Relaxed structures from a DFT study of Ge on P's site at the intrinsic stacking fault on (111) in GaP (F-43m)

They can include metastable forms, forms that only their symmetry keeps from distorting, and reference structures, such as a clean host or a free molecule. Many lattices were held, and may come from another functional. Learned potentials proposed many of the starting structures, and made any amorphous part.

A periodic cell with the fault and a point defect at one site (96 Ga, 1 Ge and 95 P atoms, charge -1), relaxed in r2SCAN:
192
Lattice="11.5961 -6.695 0 0 13.3901 0 0 0 25.2799" pbc="T T T"
P 5.793 -3.345 2.346
P 9.663 -3.348 2.348
P 0 0 2.35
P 3.865 0 2.348
P 1.933 3.347 2.348
P 9.664 3.347 2.348
P 5.803 3.35 2.346
P 0 6.689 2.346
P 7.73 6.696 2.348
P 1.932 10.042 2.348
P 7.731 0 2.352
P 3.865 6.695 2.352
Ga 7.725 -4.46 3.134
Ga 1.934 -1.116 3.142
Ga 5.797 -1.115 3.144
Ga 9.663 -1.118 3.144
Ga 0 2.233 3.142
Ga 3.871 2.235 3.134
Ga 7.733 2.232 3.144
Ga 1.933 5.577 3.144
Ga 5.8 5.58 3.144
Ga 9.663 5.579 3.143
Ga 0 8.92 3.134
Ga 3.864 8.927 3.144
P 7.722 -4.458 5.492
P 1.932 -1.115 5.502
P 5.796 -1.114 5.508
P 9.665 -1.119 5.508
P 0.001 2.231 5.502
P 3.876 2.237 5.492
P 7.735 2.233 5.508
P 1.934 5.576 5.508
P 5.802 5.581 5.508
P 9.665 5.58 5.502
P 0.001 8.916 5.492
P 3.864 8.929 5.508
Ga 9.652 -5.572 6.288
Ga 3.862 -2.229 6.304
Ga 7.729 -2.232 6.299
Ga 1.946 1.123 6.288
Ga 5.801 1.119 6.299
Ga 9.667 1.113 6.299
Ga 0.002 4.458 6.304
Ga 3.87 4.463 6.299
Ga 7.737 4.466 6.305
Ga 1.932 7.808 6.299
Ga 5.798 7.814 6.299
Ga 0.001 11.144 6.288
P 9.662 -5.577 8.632
P 1.938 1.118 8.632
P 0.002 11.155 8.632
P 3.861 -2.228 8.667
P 7.731 -2.234 8.661
P 5.8 1.118 8.661
P 9.668 1.115 8.661
P 0.002 4.456 8.667
P 3.869 4.462 8.661
P 7.739 4.467 8.667
P 1.933 7.811 8.661
P 5.801 7.813 8.661
Ga 0.002 0 9.447
Ga 9.662 -3.359 9.463
Ga 5.795 -3.344 9.459
Ga 3.859 0.01 9.463
Ga 7.733 0 9.453
Ga 1.939 3.336 9.463
Ga 5.806 3.35 9.459
Ga 9.678 3.35 9.463
Ga 0.003 6.689 9.459
Ga 3.868 6.695 9.453
Ga 7.741 6.704 9.463
Ga 1.922 10.046 9.463
P 5.793 -3.344 11.836
P 9.643 -3.336 11.839
Ge 0.002 0 11.828
P 3.889 0.013 11.839
P 7.733 -0.001 11.828
P 9.666 3.321 11.839
P 1.957 3.36 11.839
P 5.807 3.351 11.836
P 0.002 6.687 11.836
P 3.867 6.695 11.828
P 7.71 6.708 11.839
P 1.934 10.017 11.839
Ga 9.662 -5.578 12.629
Ga 3.854 -2.224 12.616
Ga 7.725 -2.222 12.62
Ga 1.937 1.117 12.628
Ga 5.812 1.116 12.62
Ga 9.659 1.104 12.62
Ga 0.002 4.448 12.616
Ga 3.874 4.473 12.62
Ga 7.745 4.47 12.616
Ga 1.939 7.8 12.62
Ga 5.787 7.811 12.62
Ga 0.001 11.155 12.628
P 9.649 -5.571 15.019
P 3.86 -2.229 15.004
P 7.729 -2.23 15.005
P 1.949 1.125 15.019
P 5.802 1.117 15.004
P 9.664 1.112 15.005
P 0.001 4.456 15.003
P 3.869 4.465 15.004
P 7.738 4.466 15.004
P 1.934 7.807 15.004
P 5.796 7.812 15.005
P 0.001 11.14 15.019
Ga 5.793 -3.345 15.788
Ga 9.66 -3.35 15.799
Ga 0.001 0 15.771
Ga 3.867 0.004 15.799
Ga 7.731 -0.001 15.793
Ga 1.938 3.345 15.799
Ga 9.668 3.344 15.799
Ga 5.805 3.35 15.788
Ga 0.001 6.688 15.788
Ga 3.866 6.695 15.793
Ga 7.731 6.699 15.799
Ga 1.93 10.039 15.799
P 5.798 -3.349 18.161
P 9.663 -3.343 18.169
P 0 -0.001 18.152
P 3.869 -0.003 18.169
P 7.73 -0.001 18.164
P 5.797 3.347 18.161
P 9.659 3.344 18.169
P 1.932 3.352 18.169
P -0.001 6.695 18.161
P 3.865 6.694 18.164
P 7.726 6.692 18.169
P 1.937 10.039 18.169
Ga 7.731 -4.464 18.948
Ga 1.929 -1.115 18.946
Ga 0 2.228 18.946
Ga 3.865 2.231 18.948
Ga 9.666 5.58 18.946
Ga 0 8.926 18.948
Ga 5.8 -1.119 18.952
Ga 9.663 -1.114 18.952
Ga 7.728 2.23 18.952
Ga 1.932 5.581 18.952
Ga 5.796 5.577 18.952
Ga 3.868 8.925 18.952
P 5.799 -1.118 21.321
P 9.662 -1.115 21.321
P -0.001 2.23 21.317
P 3.864 2.231 21.319
P 7.728 2.23 21.321
P 11.595 2.231 21.319
P 1.931 5.58 21.321
P 5.795 5.577 21.321
P 9.663 5.579 21.317
P 3.866 8.925 21.321
P 7.73 8.926 21.319
P 1.931 12.274 21.317
Ga 9.663 -5.58 22.106
Ga 7.731 -2.233 22.109
Ga 1.931 1.115 22.106
Ga 5.796 1.114 22.109
Ga 9.662 1.116 22.109
Ga -0.001 4.462 22.105
Ga 3.863 4.462 22.109
Ga 7.731 4.463 22.105
Ga 1.932 7.811 22.109
Ga 5.798 7.809 22.109
Ga -0.001 11.158 22.106
Ga 3.864 11.158 22.105
P 9.663 -5.58 24.474
P 3.863 -2.231 24.472
P 7.73 -2.232 24.476
P 1.932 1.115 24.474
P 5.797 1.115 24.476
P 9.662 1.115 24.475
P -0.001 4.461 24.471
P 3.864 4.463 24.476
P 7.731 4.464 24.472
P 1.932 7.81 24.475
P 5.797 7.81 24.476
P -0.001 11.158 24.474
Ga 5.795 -3.347 25.263
Ga 9.663 -3.348 25.264
Ga -0.001 -0.001 25.265
Ga 3.864 -0.001 25.264
Ga 7.73 0 25.267
Ga 1.932 3.347 25.264
Ga 5.8 3.349 25.262
Ga 9.663 3.347 25.264
Ga -0.001 6.692 25.262
Ga 3.865 6.695 25.267
Ga 7.73 6.695 25.264
Ga 1.932 10.042 25.264

A periodic cell with the fault and a point defect at one site (96 Ga, 1 Ge and 95 P atoms, charge -1), relaxed in r2SCAN:
192
Lattice="11.5961 -6.695 0 0 13.3901 0 0 0 25.2799" pbc="T T T"
P 5.797 -3.348 2.349
P 0 0 2.35
P 3.865 0 2.35
P 7.73 0 2.349
P 1.933 3.347 2.35
P 9.664 3.347 2.349
P -0.001 6.694 2.349
P 3.866 6.694 2.349
P 7.731 6.695 2.349
P 9.664 -3.349 2.353
P 5.797 3.347 2.353
P 1.932 10.043 2.353
Ga 7.729 -4.463 3.14
Ga 1.933 -1.115 3.142
Ga 5.798 -1.116 3.14
Ga 9.662 -1.116 3.14
Ga 0.001 2.231 3.142
Ga 3.864 2.231 3.142
Ga 7.732 2.232 3.14
Ga 1.933 5.579 3.14
Ga 5.799 5.58 3.14
Ga 9.663 5.579 3.14
Ga 0 8.925 3.139
Ga 3.865 8.925 3.14
P 7.728 -4.462 5.504
P 1.933 -1.116 5.505
P 5.798 -1.116 5.505
P 9.661 -1.115 5.504
P 0 2.231 5.505
P 3.865 2.231 5.505
P 7.733 2.233 5.504
P 1.933 5.579 5.505
P 5.801 5.58 5.504
P 9.664 5.579 5.506
P 0 8.924 5.503
P 3.865 8.924 5.504
Ga 9.661 -5.577 6.294
Ga 7.73 -2.231 6.299
Ga 11.593 -2.231 6.294
Ga 1.933 1.116 6.303
Ga 5.801 1.118 6.294
Ga 9.664 1.116 6.299
Ga 3.869 4.464 6.294
Ga 7.732 4.464 6.299
Ga 1.933 7.81 6.299
Ga 5.798 7.811 6.299
Ga 0.001 11.155 6.294
Ga 3.865 11.155 6.294
P 9.659 -5.576 8.653
P 7.732 -2.232 8.662
P 11.592 -2.228 8.653
P 1.933 1.116 8.66
P 5.803 1.119 8.653
P 9.664 1.116 8.661
P 3.87 4.467 8.653
P 7.731 4.463 8.662
P 1.933 7.812 8.662
P 5.799 7.811 8.661
P 0 11.153 8.653
P 3.866 11.153 8.653
Ga 3.875 -0.005 9.448
Ga 1.933 3.359 9.448
Ga 11.587 6.69 9.447
Ga 5.799 -3.347 9.46
Ga 9.666 -3.348 9.463
Ga 7.731 0 9.46
Ga 5.797 3.347 9.462
Ga 9.664 3.348 9.461
Ga 0.001 6.695 9.46
Ga 3.866 6.695 9.461
Ga 7.732 6.695 9.461
Ga 1.933 10.045 9.463
P 9.67 -3.35 11.837
P 5.799 -3.347 11.833
P 3.869 -0.001 11.804
P 7.731 0 11.833
P 5.793 3.345 11.836
P 9.664 3.348 11.833
P 1.933 3.352 11.803
P 0.001 6.696 11.833
P 3.865 6.696 11.833
P 7.731 6.695 11.833
P 11.594 6.694 11.803
P 1.933 10.05 11.837
Ga 3.869 -2.219 12.635
Ga 7.735 -2.234 12.63
Ga 1.933 1.117 12.626
Ga 5.79 1.107 12.635
Ga 9.664 1.116 12.63
Ga 0.013 4.461 12.635
Ga 3.853 4.461 12.635
Ga 7.727 4.461 12.63
Ga 11.593 4.476 12.635
Ga 1.933 7.817 12.63
Ga 5.798 7.811 12.63
Ga 9.673 7.802 12.636
P 3.888 -2.242 15.01
P 7.737 -2.235 15.006
Ge 1.933 1.116 15.008
P 5.82 1.103 15.01
P 9.664 1.116 15.005
P 0.002 4.489 15.011
P 3.865 4.489 15.011
P 7.725 4.46 15.006
P 11.575 4.452 15.011
P 1.933 7.819 15.006
P 5.798 7.811 15.005
P 9.643 7.799 15.011
Ga 9.676 -3.354 15.781
Ga 3.869 -0.001 15.798
Ga 7.742 -0.002 15.789
Ga 11.593 0.011 15.789
Ga 5.787 3.341 15.781
Ga 9.657 3.34 15.789
Ga 1.933 3.351 15.798
Ga 3.869 6.706 15.789
Ga 7.721 6.693 15.789
Ga 11.594 6.694 15.798
Ga 5.806 10.035 15.789
Ga 1.934 10.057 15.781
P 9.668 -3.35 18.156
P 5.804 -3.348 18.162
P 3.886 -0.012 18.176
P 7.734 -0.005 18.162
P 5.794 3.345 18.156
P 9.659 3.348 18.162
P 1.933 3.371 18.176
P 0.003 6.7 18.162
P 3.863 6.7 18.162
P 7.728 6.69 18.162
P 11.576 6.683 18.176
P 1.933 10.048 18.156
Ga 7.735 -4.466 18.942
Ga 1.933 -1.106 18.939
Ga 9.668 -1.118 18.943
Ga 0.009 2.227 18.939
Ga 3.858 2.227 18.939
Ga 7.727 2.229 18.942
Ga 5.794 5.577 18.942
Ga 0 8.931 18.942
Ga 3.866 8.931 18.942
Ga 5.803 -1.119 18.964
Ga 1.933 5.584 18.964
Ga 9.659 5.577 18.964
P 7.733 -4.466 21.316
P 1.933 -1.117 21.316
P 5.807 -1.122 21.332
P 9.666 -1.118 21.316
P 0 2.231 21.316
P 3.866 2.232 21.316
P 7.728 2.23 21.316
P 1.933 5.589 21.332
P 5.795 5.577 21.316
P 9.654 5.574 21.332
P 0 8.929 21.316
P 3.865 8.929 21.316
Ga 9.666 -5.581 22.105
Ga 3.865 -2.23 22.105
Ga 7.738 -2.236 22.111
Ga 1.933 1.116 22.101
Ga 5.796 1.115 22.105
Ga 9.664 1.115 22.101
Ga 0.002 4.462 22.105
Ga 3.864 4.462 22.105
Ga 7.724 4.459 22.111
Ga 1.933 7.818 22.111
Ga 5.798 7.81 22.101
Ga 0 11.16 22.105
P 9.663 -5.58 24.475
P 3.865 -2.232 24.475
P 7.734 -2.235 24.479
P 1.933 1.115 24.473
P 5.798 1.115 24.475
P 9.663 1.115 24.472
P 0 4.462 24.475
P 3.865 4.462 24.475
P 7.727 4.461 24.479
P 1.932 7.814 24.479
P 5.798 7.81 24.472
P 0 11.158 24.475
Ga 5.798 -3.348 25.261
Ga 9.666 -3.35 25.267
Ga 0 0 25.262
Ga 3.865 0 25.262
Ga 7.731 -0.001 25.262
Ga 1.933 3.346 25.262
Ga 5.796 3.346 25.267
Ga 9.663 3.347 25.262
Ga 0 6.694 25.261
Ga 3.865 6.695 25.262
Ga 7.73 6.694 25.262
Ga 1.933 10.045 25.266

A periodic cell with the fault and a point defect at one site (96 Ga, 1 Ge and 95 P atoms, charge -1), relaxed in r2SCAN:
192
Lattice="11.5961 -6.695 0 0 13.3901 0 0 0 25.2799" pbc="T T T"
P 9.654 -3.343 2.336
P 0 0 2.347
P 3.864 0 2.347
P 1.932 3.346 2.347
P 5.806 3.352 2.336
P 1.932 10.032 2.336
P 5.795 -3.346 2.351
P 7.728 0.001 2.351
P 9.665 3.348 2.351
P -0.001 6.692 2.351
P 3.865 6.692 2.351
P 7.732 6.696 2.351
Ga 7.729 -4.461 3.143
Ga 11.583 -4.456 3.133
Ga 5.794 -1.114 3.147
Ga 9.66 -1.116 3.143
Ga 3.877 2.239 3.134
Ga 7.731 2.234 3.143
Ga 1.932 5.575 3.147
Ga 5.8 5.579 3.143
Ga 9.666 5.581 3.147
Ga 0.001 8.925 3.143
Ga 3.863 8.925 3.143
Ga 1.932 12.26 3.133
P 7.732 -4.463 5.506
P 11.591 -4.461 5.48
P 5.795 -1.114 5.51
P 9.664 -1.117 5.506
P 3.869 2.234 5.481
P 7.729 2.232 5.506
P 1.932 5.577 5.51
P 5.797 5.578 5.506
P 9.666 5.581 5.51
P 0.001 8.928 5.506
P 3.864 8.928 5.506
P 1.932 12.27 5.48
Ga 9.671 -5.573 6.303
Ga 3.856 -2.226 6.303
Ga 7.729 -2.23 6.299
Ga 1.932 1.116 6.289
Ga 5.79 1.122 6.303
Ga 9.663 1.116 6.292
Ga -0.001 4.454 6.303
Ga 3.866 4.454 6.303
Ga 7.733 4.465 6.299
Ga 1.933 7.809 6.299
Ga 5.798 7.811 6.292
Ga 0.009 11.163 6.303
P 3.885 -2.244 8.667
P 7.737 -2.234 8.664
P 11.595 -2.207 8.667
Ge 1.933 1.117 8.659
P 5.82 1.107 8.667
P 9.664 1.116 8.657
P 3.868 4.488 8.667
P 7.726 4.461 8.664
P 11.577 4.45 8.667
P 1.933 7.818 8.664
P 5.798 7.812 8.657
P 9.642 7.802 8.667
Ga 9.675 -3.353 9.446
Ga 7.743 0.001 9.446
Ga 11.591 0.011 9.446
Ga 5.788 3.342 9.446
Ga 9.658 3.338 9.446
Ga 3.872 6.706 9.446
Ga 7.72 6.696 9.446
Ga 5.804 10.034 9.446
Ga 1.933 10.056 9.446
Ga 3.869 0 9.451
Ga 1.934 3.352 9.451
Ga 11.594 6.694 9.451
P 9.67 -3.35 11.833
P 5.802 -3.348 11.832
P 3.882 -0.008 11.844
P 7.734 -0.001 11.831
P 5.793 3.345 11.833
P 9.662 3.346 11.831
P 1.934 3.367 11.844
P 0.001 6.699 11.832
P 3.866 6.699 11.831
P 7.729 6.694 11.831
P 11.581 6.686 11.844
P 1.934 10.05 11.833
Ga 3.87 -2.228 12.632
Ga 7.737 -2.234 12.621
Ga 1.933 1.116 12.6
Ga 5.799 1.112 12.632
Ga 9.664 1.116 12.624
Ga 0.005 4.466 12.632
Ga 3.862 4.466 12.632
Ga 7.727 4.461 12.621
Ga 11.593 4.466 12.632
Ga 1.934 7.818 12.621
Ga 5.799 7.811 12.624
Ga 9.664 7.807 12.632
P 9.661 -5.577 15.013
P 7.731 -2.231 15.005
P 11.594 -2.229 15.013
P 1.934 1.116 14.994
P 5.802 1.118 15.013
P 9.664 1.116 15.007
P 3.87 4.466 15.013
P 7.732 4.464 15.005
P 1.934 7.811 15.005
P 5.799 7.811 15.007
P 0.001 11.155 15.013
P 3.866 11.155 15.013
Ga 5.8 -3.348 15.797
Ga 9.662 -3.346 15.8
Ga 0.004 0.002 15.79
Ga 3.863 0.002 15.79
Ga 7.733 0 15.796
Ga 1.934 3.345 15.79
Ga 5.802 3.349 15.799
Ga 9.664 3.347 15.796
Ga 0.001 6.696 15.796
Ga 3.867 6.696 15.796
Ga 7.731 6.695 15.796
Ga 1.934 10.04 15.8
P 5.8 -3.348 18.165
P 9.663 -3.347 18.168
P 0.001 0 18.16
P 3.865 0 18.16
P 7.732 -0.001 18.165
P 1.933 3.347 18.16
P 5.8 3.348 18.167
P 9.663 3.347 18.165
P 0.001 6.696 18.165
P 3.866 6.696 18.165
P 7.73 6.694 18.165
P 1.933 10.042 18.168
Ga 5.797 -1.115 18.949
Ga 1.933 5.578 18.949
Ga 9.665 5.58 18.949
Ga 7.731 -4.464 18.954
Ga 1.933 -1.115 18.95
Ga 9.665 -1.115 18.954
Ga 0.002 2.231 18.95
Ga 3.865 2.231 18.95
Ga 7.732 2.231 18.954
Ga 5.798 5.58 18.954
Ga 0 8.927 18.954
Ga 3.867 8.927 18.954
P 7.73 -4.464 21.32
P 1.933 -1.116 21.318
P 5.796 -1.115 21.316
P 9.663 -1.116 21.32
P 0 2.231 21.318
P 3.865 2.231 21.318
P 7.731 2.231 21.32
P 1.933 5.577 21.316
P 5.798 5.579 21.32
P 9.665 5.58 21.316
P 0 8.926 21.32
P 3.866 8.926 21.32
Ga 9.664 -5.58 22.108
Ga 3.865 -2.232 22.108
Ga 7.728 -2.231 22.107
Ga 1.933 1.115 22.11
Ga 5.798 1.115 22.108
Ga 9.663 1.115 22.112
Ga 0 4.463 22.108
Ga 3.865 4.463 22.108
Ga 7.733 4.464 22.107
Ga 1.933 7.807 22.107
Ga 5.798 7.81 22.112
Ga 0 11.158 22.108
P 9.663 -5.579 24.472
P 7.725 -2.229 24.47
P 1.932 1.115 24.474
P 5.797 1.116 24.472
P 9.663 1.115 24.477
P -0.001 4.462 24.472
P 3.865 4.462 24.472
P 7.735 4.466 24.47
P 1.932 7.805 24.47
P 5.798 7.81 24.477
P 0 11.157 24.472
P 3.864 11.158 24.472
Ga 5.796 -3.347 25.268
Ga 9.658 -3.345 25.258
Ga 3.866 -0.001 25.267
Ga 7.729 0.001 25.268
Ga 1.932 3.348 25.267
Ga 9.665 3.348 25.268
Ga 5.803 3.35 25.258
Ga -0.001 6.693 25.268
Ga 3.865 6.693 25.268
Ga 7.732 6.696 25.268
Ga 1.932 10.036 25.258
Ga -0.001 13.389 25.267

A periodic cell with the fault and a point defect at one site (96 Ga, 1 Ge and 95 P atoms, charge -1), relaxed in r2SCAN:
192
Lattice="11.5961 -6.695 0 0 13.3901 0 0 0 25.2799" pbc="T T T"
P 0 0 2.349
P 7.731 0 2.347
P 3.866 6.695 2.347
P 5.802 -3.35 2.354
P 9.664 -3.348 2.351
P 3.865 0 2.351
P 1.933 3.347 2.351
P 5.795 3.345 2.354
P 9.664 3.347 2.351
P 0 6.698 2.354
P 7.732 6.695 2.351
P 1.932 10.042 2.351
Ga 7.733 -4.465 3.143
Ga 1.932 -1.116 3.139
Ga 5.799 -1.116 3.137
Ga 9.663 -1.116 3.137
Ga 0 2.231 3.139
Ga 3.864 2.23 3.143
Ga 7.731 2.231 3.137
Ga 1.934 5.579 3.137
Ga 5.798 5.579 3.137
Ga 9.664 5.579 3.139
Ga 0 8.929 3.143
Ga 3.866 8.926 3.137
P 7.731 -4.464 5.509
P 1.931 -1.116 5.506
P 5.797 -1.116 5.504
P 9.662 -1.117 5.504
P -0.001 2.23 5.507
P 3.864 2.231 5.509
P 7.73 2.23 5.504
P 1.933 5.578 5.504
P 5.797 5.579 5.504
P 9.663 5.579 5.507
P -0.001 8.927 5.509
P 3.864 8.925 5.504
Ga 9.663 -5.58 6.299
Ga 3.865 -2.233 6.294
Ga 7.729 -2.231 6.296
Ga 1.931 1.115 6.299
Ga 5.798 1.116 6.296
Ga 9.662 1.114 6.296
Ga -0.001 4.463 6.294
Ga 3.866 4.464 6.296
Ga 7.73 4.462 6.294
Ga 1.932 7.809 6.296
Ga 5.796 7.811 6.296
Ga -0.001 11.158 6.299
P 9.663 -5.58 8.662
P 7.728 -2.231 8.659
P 1.931 1.115 8.662
P 5.798 1.116 8.659
P 9.662 1.113 8.659
P -0.001 4.464 8.657
P 3.866 4.464 8.66
P 7.729 4.462 8.656
P 11.595 4.463 8.662
P 1.932 7.808 8.659
P 5.795 7.811 8.659
P 3.865 11.157 8.656
Ga 5.797 -3.348 9.459
Ga 9.662 -3.345 9.455
Ga -0.001 -0.001 9.466
Ga 3.867 -0.002 9.455
Ga 7.73 0 9.46
Ga 1.932 3.35 9.455
Ga 5.798 3.347 9.459
Ga 9.66 3.345 9.455
Ga -0.001 6.694 9.459
Ga 3.865 6.695 9.46
Ga 7.727 6.693 9.455
Ga 1.934 10.04 9.455
P 5.797 -3.348 11.833
P 9.663 -3.342 11.825
P 0 -0.001 11.835
P 3.87 -0.003 11.825
P 7.73 0 11.833
P 5.798 3.347 11.833
P 9.658 3.344 11.825
P 1.933 3.353 11.825
P -0.001 6.694 11.833
P 3.865 6.695 11.833
P 7.725 6.692 11.825
P 1.937 10.039 11.825
Ga 9.653 -5.574 12.624
Ga 3.864 -2.232 12.635
Ga 7.731 -2.232 12.634
Ga 1.942 1.121 12.624
Ga 5.797 1.115 12.634
Ga 9.663 1.115 12.634
Ga 0 4.462 12.636
Ga 3.865 4.463 12.634
Ga 7.731 4.464 12.635
Ga 1.932 7.811 12.634
Ga 5.798 7.81 12.634
Ga -0.001 11.146 12.624
P 9.661 -5.577 14.981
P 3.863 -2.23 15.008
P 7.733 -2.232 15.007
P 1.937 1.118 14.981
P 5.798 1.115 15.006
P 9.664 1.117 15.007
P 0.001 4.46 15.008
P 3.865 4.462 15.007
P 7.735 4.465 15.008
P 1.934 7.812 15.007
P 5.8 7.81 15.007
P 0.001 11.154 14.982
Ga 9.664 -3.357 15.805
Ga 5.797 -3.346 15.798
Ga 0.001 0 15.797
Ga 3.858 0.006 15.805
Ga 7.732 0 15.797
Ga 1.934 3.338 15.805
Ga 5.801 3.349 15.799
Ga 9.674 3.352 15.805
Ga 0.001 6.693 15.799
Ga 3.867 6.695 15.797
Ga 7.74 6.7 15.805
Ga 1.925 10.047 15.805
P 5.805 -3.35 18.163
P 9.664 -3.324 18.169
Ge 0.002 0 18.166
P 3.888 -0.011 18.169
P 7.733 0 18.162
P 5.795 3.344 18.164
P 9.646 3.335 18.169
P 1.936 3.371 18.17
P 0.002 6.701 18.164
P 3.867 6.695 18.162
P 7.711 6.684 18.169
P 1.954 10.03 18.169
Ga 7.743 -4.469 18.939
Ga 5.811 -1.117 18.943
Ga 9.662 -1.106 18.943
Ga 3.858 2.226 18.939
Ga 7.727 2.224 18.943
Ga 1.939 5.589 18.944
Ga 5.79 5.578 18.943
Ga 0.002 8.939 18.939
Ga 3.874 8.919 18.943
Ga 1.938 -1.117 18.951
Ga 0.002 2.235 18.951
Ga 9.663 5.578 18.951
P 7.737 -4.465 21.314
P 1.955 -1.127 21.331
P 5.802 -1.12 21.318
P 9.668 -1.112 21.318
P 3.864 2.229 21.314
P 7.728 2.232 21.318
P 0.002 2.255 21.331
P 1.932 5.583 21.318
P 5.798 5.575 21.318
P 9.645 5.568 21.331
P 0.002 8.931 21.314
P 3.872 8.927 21.318
Ga 9.674 -5.584 22.095
Ga 3.872 -2.234 22.12
Ga 7.737 -2.233 22.099
Ga 1.926 1.111 22.095
Ga 5.797 1.114 22.099
Ga 9.665 1.12 22.099
Ga 0.002 4.468 22.12
Ga 3.864 4.462 22.099
Ga 7.729 4.461 22.12
Ga 1.935 7.815 22.099
Ga 5.804 7.809 22.099
Ga 0.002 11.169 22.095
P 9.665 -5.579 24.472
P 3.875 -2.236 24.489
P 7.734 -2.233 24.472
P 1.934 1.116 24.472
P 5.797 1.114 24.472
P 9.665 1.118 24.472
P 0.001 4.472 24.488
P 3.865 4.462 24.472
P 7.724 4.459 24.489
P 1.934 7.813 24.472
P 5.802 7.81 24.472
P 0.001 11.158 24.472
Ga 5.806 -3.351 25.266
Ga 9.666 -3.349 25.261
Ga 0.001 0 25.258
Ga 3.865 0 25.261
Ga 7.732 0 25.256
Ga 1.933 3.346 25.261
Ga 5.793 3.344 25.266
Ga 9.666 3.349 25.261
Ga 0.001 6.702 25.266
Ga 3.867 6.695 25.256
Ga 7.734 6.695 25.261
Ga 1.933 10.044 25.261
